Relaxed structures: Fm-3m CaTe(100) on P-3m1 SrMg2As2(0001)

5 cells of CaTe(100) on 6 of SrMg2As2(0001), with [011] along [11-20]; the film is strained by +1.7% and −2.1% in the plane and +0.3% along its normal. The learned potential PET-MAD placed the film on the substrate, for up to three pairs of terminations. DFT then relaxed up to 6 Å on each side of the interface, with the rest of the substrate held and the rest of the film rigid, and the same atoms of each slab alone.

The interface (36 As, 30 Ca, 36 Mg, 18 Sr and 30 Te atoms), relaxed in r2SCAN+rVV10:
150
Lattice="4.402 0 0 0 22.8734 0 0 0 51.84" pbc="T T F"
Mg 2.197 1.274 6.52
Mg 4.398 5.087 6.52
Mg 2.197 8.899 6.52
Mg 4.398 12.711 6.52
Mg 2.197 16.523 6.52
Mg 4.398 20.335 6.52
As 4.399 2.544 7.107
As 2.198 6.356 7.107
As 4.399 10.168 7.107
As 2.198 13.98 7.107
As 4.399 17.793 7.107
As 2.198 21.605 7.107
Sr 0.001 0.004 9.118
Sr 2.202 3.816 9.118
Sr 0.001 7.629 9.118
Sr 2.202 11.441 9.118
Sr 0.001 15.253 9.118
Sr 2.202 19.065 9.118
As 2.201 1.271 11.037
As 0 5.083 11.037
As 2.201 8.895 11.037
As 0 12.707 11.037
As 2.201 16.52 11.037
As 0 20.332 11.037
Mg 0 2.542 11.843
Mg 2.201 6.354 11.843
Mg 0 10.166 11.843
Mg 2.201 13.978 11.843
Mg 0 17.79 11.843
Mg 2.201 21.603 11.843
Mg 2.201 1.271 13.742
Mg 0 5.083 13.742
Mg 2.201 8.895 13.742
Mg 0 12.707 13.742
Mg 2.201 16.52 13.742
Mg 0 20.332 13.742
As 0 2.542 14.548
As 2.201 6.354 14.548
As 0 10.166 14.548
As 2.201 13.978 14.548
As 0 17.79 14.548
As 2.201 21.603 14.548
Sr 0 0 16.487
Sr 2.201 3.812 16.487
Sr 0 7.625 16.487
Sr 2.201 11.437 16.487
Sr 0 15.249 16.487
Sr 2.201 19.061 16.487
As 2.201 1.271 18.425
As 0 5.083 18.425
As 2.201 8.895 18.425
As 0 12.707 18.425
As 2.201 16.52 18.425
As 0 20.332 18.425
Mg 0 2.542 19.232
Mg 2.201 6.354 19.232
Mg 0 10.166 19.232
Mg 2.201 13.978 19.232
Mg 0 17.79 19.232
Mg 2.201 21.603 19.232
Mg 2.201 1.271 21.13
Mg 0 5.083 21.13
Mg 2.201 8.895 21.13
Mg 0 12.707 21.13
Mg 2.201 16.52 21.13
Mg 0 20.332 21.13
As 4.396 2.519 21.924
As 2.195 6.342 21.879
As 0.007 10.187 21.895
As 2.2 13.985 21.964
As 0.002 17.792 21.991
As 2.207 21.608 21.988
Sr 4.374 7.666 23.683
Sr 2.179 3.798 23.759
Sr 0.029 0.036 23.935
Sr 2.242 11.405 23.871
Sr 4.394 15.193 23.977
Sr 2.208 19.065 23.976
As 0.078 5.19 25.541
As 2.075 8.828 25.613
As 0.175 12.488 25.971
As 1.924 1.501 26.058
Mg 2.298 6.351 26.117
As 2.038 16.417 26.081
As 0.228 20.427 26.082
Mg 4.085 2.875 26.544
Mg 4.253 9.885 26.492
Mg 2.395 13.792 26.663
Mg 4.224 17.834 26.697
Mg 2.457 21.865 26.687
Ca 1.334 1.937 29.323
Te 3.415 4.306 29.291
Te 3.454 9.039 29.333
Ca 1.157 11.399 29.341
Ca 1.216 15.888 29.326
Ca 1.136 6.68 29.416
Ca 1.087 20.3 29.364
Te 3.377 22.547 29.436
Te 3.317 13.639 29.468
Te 3.395 18.092 29.484
Te 1.186 2.056 32.528
Ca 3.399 4.327 32.509
Te 1.209 6.659 32.521
Ca 3.41 8.993 32.528
Te 1.188 11.266 32.537
Ca 3.368 13.567 32.593
Te 1.176 15.828 32.565
Ca 3.393 18.092 32.608
Te 1.188 20.365 32.571
Ca 3.38 22.629 32.576
Ca 1.188 2.086 35.728
Te 3.389 4.373 35.728
Ca 1.188 6.661 35.728
Te 3.389 8.948 35.728
Ca 1.188 11.235 35.728
Te 3.389 13.523 35.728
Ca 1.188 15.81 35.728
Te 3.389 18.097 35.728
Ca 1.188 20.385 35.728
Te 3.389 22.672 35.728
Te 1.188 2.086 38.918
Ca 3.389 4.373 38.918
Te 1.188 6.661 38.918
Ca 3.389 8.948 38.918
Te 1.188 11.235 38.918
Ca 3.389 13.523 38.918
Te 1.188 15.81 38.918
Ca 3.389 18.097 38.918
Te 1.188 20.385 38.918
Ca 3.389 22.672 38.918
Ca 1.194 2.089 42.124
Te 3.392 4.374 42.072
Ca 1.194 6.663 42.124
Te 3.392 8.949 42.072
Ca 1.194 11.238 42.124
Te 3.392 13.523 42.072
Ca 1.194 15.813 42.124
Te 3.392 18.098 42.072
Ca 1.194 20.387 42.124
Te 3.392 22.673 42.072
Ca 3.396 4.373 45.166
Ca 3.396 8.947 45.166
Ca 3.396 13.522 45.166
Ca 3.396 18.097 45.166
Ca 3.396 22.671 45.166
Te 1.194 2.085 45.333
Te 1.194 6.66 45.333
Te 1.194 11.235 45.333
Te 1.194 15.809 45.333
Te 1.194 20.384 45.333

The strained slab of Fm-3m CaTe(100) alone (30 Ca and 30 Te atoms), relaxed in r2SCAN+rVV10:
60
Lattice="4.402 0 0 0 22.8734 0 0 0 30.24" pbc="T T F"
Te 3.393 4.372 7.111
Te 3.392 8.948 7.111
Te 3.393 13.521 7.111
Te 3.392 18.096 7.112
Te 3.392 22.672 7.111
Ca 1.193 2.085 7.279
Ca 1.194 6.659 7.28
Ca 1.194 11.234 7.278
Ca 1.195 15.809 7.279
Ca 1.191 20.383 7.279
Ca 3.391 4.374 10.315
Ca 3.391 8.948 10.315
Ca 3.391 13.523 10.315
Ca 3.391 18.098 10.315
Ca 3.391 22.672 10.315
Te 1.188 2.086 10.371
Te 1.188 6.661 10.371
Te 1.189 11.236 10.37
Te 1.189 15.81 10.371
Te 1.188 20.384 10.371
Ca 1.189 2.087 13.525
Te 3.39 4.374 13.525
Ca 1.189 6.662 13.525
Te 3.39 8.949 13.525
Ca 1.189 11.236 13.525
Te 3.39 13.524 13.525
Ca 1.189 15.811 13.525
Te 3.39 18.098 13.525
Ca 1.189 20.386 13.525
Te 3.39 22.673 13.525
Te 1.189 2.087 16.714
Ca 3.39 4.374 16.714
Te 1.189 6.662 16.714
Ca 3.39 8.949 16.714
Te 1.189 11.236 16.714
Ca 3.39 13.524 16.714
Te 1.189 15.811 16.714
Ca 3.39 18.098 16.714
Te 1.189 20.386 16.714
Ca 3.39 22.673 16.714
Ca 1.195 2.09 19.92
Te 3.392 4.375 19.868
Ca 1.195 6.664 19.92
Te 3.392 8.95 19.868
Ca 1.195 11.239 19.92
Te 3.392 13.525 19.868
Ca 1.195 15.814 19.92
Te 3.392 18.099 19.868
Ca 1.195 20.388 19.92
Te 3.392 22.674 19.868
Ca 3.397 4.374 22.963
Ca 3.397 8.948 22.963
Ca 3.397 13.523 22.963
Ca 3.397 18.098 22.963
Ca 3.397 22.672 22.963
Te 1.194 2.086 23.129
Te 1.194 6.661 23.129
Te 1.194 11.236 23.129
Te 1.194 15.81 23.129
Te 1.194 20.385 23.129
